Relaxed structures: Amm2 KNbO3(010) on Pnma YScO3(001)

2 cells of KNbO3(010) on 1 of YScO3(001), with [001] along [100]; the film is strained by +0.2% and −0.5% in the plane and +0.5% along its normal. The learned potential PET-MAD placed the film on the substrate, for up to three pairs of terminations. DFT then relaxed up to 6 Å on each side of the interface, with the rest of the substrate held and the rest of the film rigid, and the same atoms of each slab alone.

The interface (14 K, 14 Nb, 84 O, 14 Sc and 14 Y atoms), relaxed in r2SCAN+rVV10:
140
Lattice="5.7148 0 0 0 7.8883 0 0 0 51.2" pbc="T T F"
O 2.092 0.181 6.516
O 2.09 3.762 6.512
O 0.326 5.915 6.781
Y 3.076 1.974 7.252
Sc 0.224 3.983 7.296
Y 2.609 5.918 7.284
Sc 0.224 7.848 7.302
O 5.346 1.972 7.548
O 4.062 4.486 8.369
O 4.067 7.343 8.371
O 1.082 4.363 9.059
O 1.086 7.458 9.059
O 2.532 1.971 9.327
Y 5.357 5.912 9.837
Sc 2.9 3.961 10.004
Sc 2.902 7.87 10.004
Y 0.382 1.973 10.114
O 3.196 5.916 10.705
O 4.611 0.572 11.044
O 4.612 3.376 11.043
O 1.756 0.532 11.676
O 1.756 3.413 11.676
O 0.326 5.916 11.999
Y 3.221 1.972 12.599
Sc 0 0 12.701
Sc 0 3.944 12.701
Y 2.494 5.916 12.804
O 5.389 1.972 13.403
O 3.959 4.476 13.727
O 3.959 7.357 13.727
O 1.102 4.476 14.385
O 1.102 7.357 14.385
O 2.531 1.972 14.708
Y 5.351 5.916 15.307
Sc 2.857 0 15.41
Sc 2.857 3.944 15.41
Y 0.364 1.972 15.512
O 3.183 5.916 16.112
O 4.613 0.532 16.435
O 4.613 3.413 16.435
O 1.756 0.532 17.093
O 1.756 3.413 17.093
O 0.326 5.916 17.416
Y 3.221 1.972 18.016
Sc 0 0 18.118
Sc 0 3.944 18.118
Y 2.494 5.916 18.221
O 5.389 1.972 18.82
O 3.959 4.476 19.143
O 3.959 7.357 19.143
O 1.108 4.492 19.789
O 1.109 7.343 19.79
O 2.526 1.971 20.128
Y 5.338 5.918 20.725
Sc 2.849 0.002 20.81
Sc 2.848 3.941 20.808
Y 0.357 1.97 20.952
O 3.167 5.915 21.553
O 4.643 0.428 21.779
O 4.636 3.504 21.783
O 1.771 0.528 22.497
O 1.767 3.416 22.494
O 0.327 5.913 22.893
Sc 5.697 0.018 23.489
Y 3.196 1.977 23.502
Sc 5.695 3.922 23.489
Y 2.524 5.913 23.631
O 5.39 1.968 23.897
O 3.873 4.218 24.62
O 3.88 7.597 24.627
O 1.297 4.312 25.078
O 1.304 7.505 25.074
O 2.81 1.964 25.899
Nb 2.692 3.996 26.296
Nb 2.695 7.86 26.288
K 5.677 1.975 26.379
K 5.516 5.919 26.386
O 2.905 5.909 26.543
O 4.314 0.094 27.692
O 4.316 3.834 27.695
O 1.465 0.098 27.759
O 1.462 3.828 27.763
Nb 5.554 0.037 29.138
Nb 5.555 3.955 29.137
O 0.007 5.903 29.086
O 0.016 1.959 29.226
K 2.779 1.981 29.184
K 2.757 5.928 29.182
O 4.29 3.946 30.537
O 4.288 7.855 30.537
O 1.423 3.95 30.605
O 1.424 7.862 30.606
Nb 2.682 0.062 31.998
O 2.906 1.949 31.999
K 5.635 1.983 31.997
Nb 2.682 4.006 31.998
O 2.906 5.893 31.999
K 5.635 5.927 31.997
O 1.458 3.913 33.414
O 4.312 3.918 33.441
O 1.458 7.857 33.414
O 4.312 7.863 33.441
Nb 5.539 0.062 34.853
O 0.048 1.949 34.854
K 2.777 1.983 34.852
Nb 5.539 4.006 34.853
O 0.048 5.893 34.854
K 2.777 5.927 34.852
O 1.455 3.918 36.296
O 4.315 3.913 36.269
O 1.455 7.863 36.296
O 4.315 7.857 36.269
Nb 2.682 0.062 37.708
O 2.906 1.949 37.709
K 5.635 1.983 37.707
Nb 2.682 4.006 37.708
O 2.906 5.893 37.709
K 5.635 5.927 37.707
O 1.458 3.913 39.124
O 1.458 7.857 39.124
O 4.312 3.918 39.15
O 4.312 7.863 39.15
O 0.049 1.947 40.542
K 2.806 1.969 40.522
O 0.049 5.891 40.542
K 2.806 5.914 40.522
Nb 5.547 0.028 40.567
Nb 5.547 3.972 40.567
O 1.502 3.92 41.894
O 1.502 7.864 41.894
O 4.452 3.924 42.075
O 4.452 7.868 42.075
Nb 2.639 3.923 43.325
Nb 2.639 7.867 43.325
O 3.059 1.953 43.429
O 3.059 5.897 43.429
K 5.679 1.955 43.696
K 5.679 5.899 43.696
O 1.503 3.927 44.676
O 1.503 7.871 44.676

The strained slab of Amm2 KNbO3(010) alone (14 K, 14 Nb and 42 O atoms), relaxed in r2SCAN+rVV10:
70
Lattice="5.7148 0 0 0 7.8883 0 0 0 33.6" pbc="T T F"
O 1.478 3.938 6.987
O 1.479 7.881 6.987
K 5.665 1.963 7.939
K 5.665 5.907 7.941
O 3.037 1.967 8.218
O 3.039 5.911 8.219
Nb 2.614 3.939 8.337
Nb 2.614 7.883 8.337
O 4.444 3.936 9.55
O 4.444 7.881 9.55
O 1.486 3.944 9.776
O 1.486 7.887 9.776
O 0.007 1.969 11.11
K 2.758 1.967 11.135
Nb 5.513 3.894 11.08
O 0.005 5.913 11.11
K 2.758 5.911 11.136
Nb 5.513 7.839 11.08
O 4.222 3.931 12.45
O 4.222 7.876 12.45
O 1.384 3.939 12.56
O 1.384 7.883 12.56
Nb 2.642 0.061 13.946
O 2.866 1.947 13.946
K 5.595 1.981 13.945
Nb 2.642 4.005 13.946
O 2.866 5.892 13.946
K 5.595 5.926 13.945
O 1.418 3.912 15.361
O 4.273 3.917 15.388
O 1.418 7.856 15.361
O 4.273 7.861 15.388
Nb 5.5 0.061 16.8
O 0.009 1.947 16.801
K 2.738 1.981 16.799
Nb 5.5 4.005 16.8
O 0.009 5.892 16.801
K 2.738 5.926 16.799
O 1.415 3.917 18.243
O 4.276 3.912 18.216
O 1.415 7.861 18.243
O 4.276 7.856 18.216
Nb 2.642 0.061 19.655
O 2.866 1.947 19.656
K 5.595 1.981 19.654
Nb 2.642 4.005 19.655
O 2.866 5.892 19.656
K 5.595 5.926 19.654
O 1.418 3.912 21.071
O 4.273 3.917 21.098
O 1.418 7.856 21.071
O 4.273 7.861 21.098
Nb 5.507 0.026 22.514
O 0.009 1.945 22.489
K 2.766 1.968 22.469
Nb 5.507 3.97 22.514
O 0.009 5.889 22.489
K 2.766 5.912 22.469
O 1.463 3.918 23.841
O 1.463 7.863 23.841
O 4.412 3.922 24.022
O 4.412 7.867 24.022
Nb 2.599 3.921 25.272
Nb 2.599 7.865 25.272
O 3.019 1.951 25.376
O 3.019 5.895 25.376
K 5.64 1.954 25.643
K 5.64 5.898 25.643
O 1.464 3.925 26.623
O 1.464 7.87 26.623
